Relaxed structures from a DFT study of these cases:
- solid Hf(C8H8F3)2Cl2 (C8H8F3 has SMILES FC(F)(F)CC[c-]1cccc1); molecular crystal, 2 formula units per primitive cell, hypothetical packing copied from the Zr analogue
- gaseous Hf(C8H8F3)2Cl2 (C8H8F3 has SMILES FC(F)(F)CC[c-]1cccc1); 2 formula units per primitive cell, hypothetical packing copied from the Zr analogue

They can include metastable forms, forms that only their symmetry keeps from distorting, and reference structures, such as a clean host or a free molecule. Many lattices were held, and may come from another functional.

The crystal (Hf(C8H8F3)2Cl2), relaxed in rev-vdW-DF2 with the lattice free:
{"group": "C2/c", "cell": {"a": 19.971, "b": 6.589, "c": 14.475, "beta": 113.67}, "sites": [["C", "8f", 0.0478, 0.0488, 0.3713], ["C", "8f", 0.0512, 0.2223, 0.4308], ["C", "8f", 0.0982, 0.0777, 0.3251], ["C", "8f", 0.1035, 0.3605, 0.4221], ["C", "8f", 0.1239, 0.4363, 0.9723], ["C", "8f", 0.133, 0.2681, 0.3578], ["C", "8f", 0.1881, 0.4517, 0.0757], ["C", "8f", 0.206, 0.2505, 0.1291], ["Cl", "8f", 0.0597, 0.4209, 0.685], ["F", "8f", 0.1473, 0.1629, 0.1402], ["F", "8f", 0.2302, 0.1094, 0.0794], ["F", "8f", 0.2399, 0.2316, 0.7757], ["H", "8f", 0.013, 0.0835, 0.8619], ["H", "8f", 0.0186, 0.2494, 0.4745], ["H", "8f", 0.0764, 0.372, 0.9824], ["H", "8f", 0.109, 0.0291, 0.7753], ["H", "8f", 0.138, 0.3313, 0.9236], ["H", "8f", 0.1735, 0.3361, 0.3348], ["H", "8f", 0.1751, 0.4427, 0.6251], ["H", "8f", 0.2381, 0.494, 0.5687], ["Hf", "4e", 0, 0.3304, 0.25]]}

A free molecule (16 C, 2 Cl, 6 F, 16 H and 1 Hf atoms), relaxed in rev-vdW-DF2:
41
pbc="F F F"
H -1.753 -3.241 -3.594
H -3.208 -2.243 -3.378
H 1.961 3.529 3.193
H 3.267 2.325 3.264
H -0.302 -1.203 -3.179
H -1.756 -0.215 -2.95
H 1.558 2.939 0.76
H 2.852 1.73 0.84
H -0.419 -3.299 1.359
H -2.656 -1.809 1.72
H 0.096 -1.728 3.208
H -1.877 0.128 3.061
H 0.382 -2.974 -1.191
H -3.197 -0.56 -0.608
H 2.351 -0.609 2.238
H -0.816 2.375 2.026
F -2.857 -2.768 -5.898
F -2.657 -0.634 -5.408
F -0.862 -1.873 -5.673
F 4.269 4.72 3.178
F 4.737 3.507 1.405
F 3.121 4.994 1.324
Cl -1.06 1.611 -0.771
Cl 1.862 -0.504 -0.772
C -2.131 -1.873 -5.159
C 3.707 4.05 2.124
C -2.152 -2.22 -3.692
C 2.723 3.009 2.593
C -1.348 -1.231 -2.832
C 2.074 2.235 1.433
C -0.903 -2.673 0.613
C -2.082 -1.891 0.801
C 0.196 -0.714 2.829
C -0.844 0.26 2.749
C -0.498 -2.524 -0.737
C -2.379 -1.254 -0.428
C 1.385 -0.119 2.342
C -0.278 1.452 2.231
C -1.393 -1.634 -1.388
C 1.097 1.225 1.957
Hf -0.214 -0.296 0.412

A free molecule (16 C, 2 Cl, 6 F, 16 H and 1 Hf atoms), relaxed in rev-vdW-DF2:
41
pbc="F F F"
H -2.417 -2.183 0.556
H -1.848 -3.774 1.113
H -0.968 3.331 -3.918
H -0.142 4.09 -2.538
H -2.119 -1.248 2.873
H -1.557 -2.826 3.449
H -1.298 1.924 -1.959
H -0.291 1.053 -3.12
H 2.846 -2.124 0.766
H 2.714 -0.102 2.565
H 3.541 0.439 0.001
H 2.208 2.162 1.622
H 0.44 -3.308 0.678
H 0.191 -0.014 3.521
H 2.151 0.238 -2.301
H 0.021 3.004 0.305
F -4.419 -3.823 0.804
F -3.77 -4.102 2.886
F -4.492 -2.139 2.214
F 1.12 4.39 -4.858
F 2.259 3.419 -3.253
F 1.317 2.199 -4.819
Cl -1.7 0.733 0.921
Cl -0.211 -1.495 -1.502
C -3.747 -3.222 1.833
C 1.136 3.302 -4.025
C -2.344 -2.845 1.433
C -0.133 3.217 -3.21
C -1.58 -2.159 2.569
C -0.298 1.905 -2.423
C 1.972 -1.83 1.344
C 1.902 -0.769 2.29
C 2.613 0.955 -0.234
C 1.912 1.859 0.621
C 0.701 -2.469 1.316
C 0.582 -0.729 2.799
C 1.892 0.861 -1.447
C 0.773 2.321 -0.084
C -0.167 -1.797 2.211
C 0.74 1.695 -1.36
Hf 0.468 -0.138 0.361

A free molecule (16 C, 2 Cl, 6 F, 16 H and 1 Hf atoms), relaxed in rev-vdW-DF2:
41
pbc="F F F"
H -2.11 -2.146 1.374
H -1.975 -2.197 3.147
H 1.86 -1.514 -4.656
H 1.507 0.227 -4.57
H -3.476 -0.048 1.51
H -3.398 -0.09 3.279
H 0.328 -1.137 -2.803
H 1.881 -1.67 -2.152
H 1.622 1.233 3.007
H 0.239 3.246 1.83
H 2.578 2.368 0.679
H 0.449 3.398 -0.657
H -0.042 -0.852 3.295
H -2.258 2.349 1.336
H 3.132 -0.042 -0.397
H -0.282 1.618 -2.535
F -3.67 -3.986 2.335
F -4.559 -2.408 3.582
F -4.765 -2.327 1.396
F 3.997 -0.34 -5.298
F 3.773 0.913 -3.51
F 4.18 -1.235 -3.296
Cl -1.893 -0.112 -0.827
Cl 0.911 -1.789 0.71
C -3.893 -2.638 2.403
C 3.476 -0.316 -4.031
C -2.608 -1.858 2.313
C 1.995 -0.609 -4.044
C -2.842 -0.345 2.359
C 1.376 -0.83 -2.652
C 0.581 1.204 2.692
C -0.147 2.26 2.076
C 2.043 1.895 -0.141
C 0.922 2.436 -0.841
C -0.311 0.108 2.863
C -1.46 1.794 1.827
C 2.344 0.637 -0.716
C 0.554 1.509 -1.847
C -1.576 0.461 2.333
C 1.417 0.382 -1.767
Hf 0.101 0.45 0.391
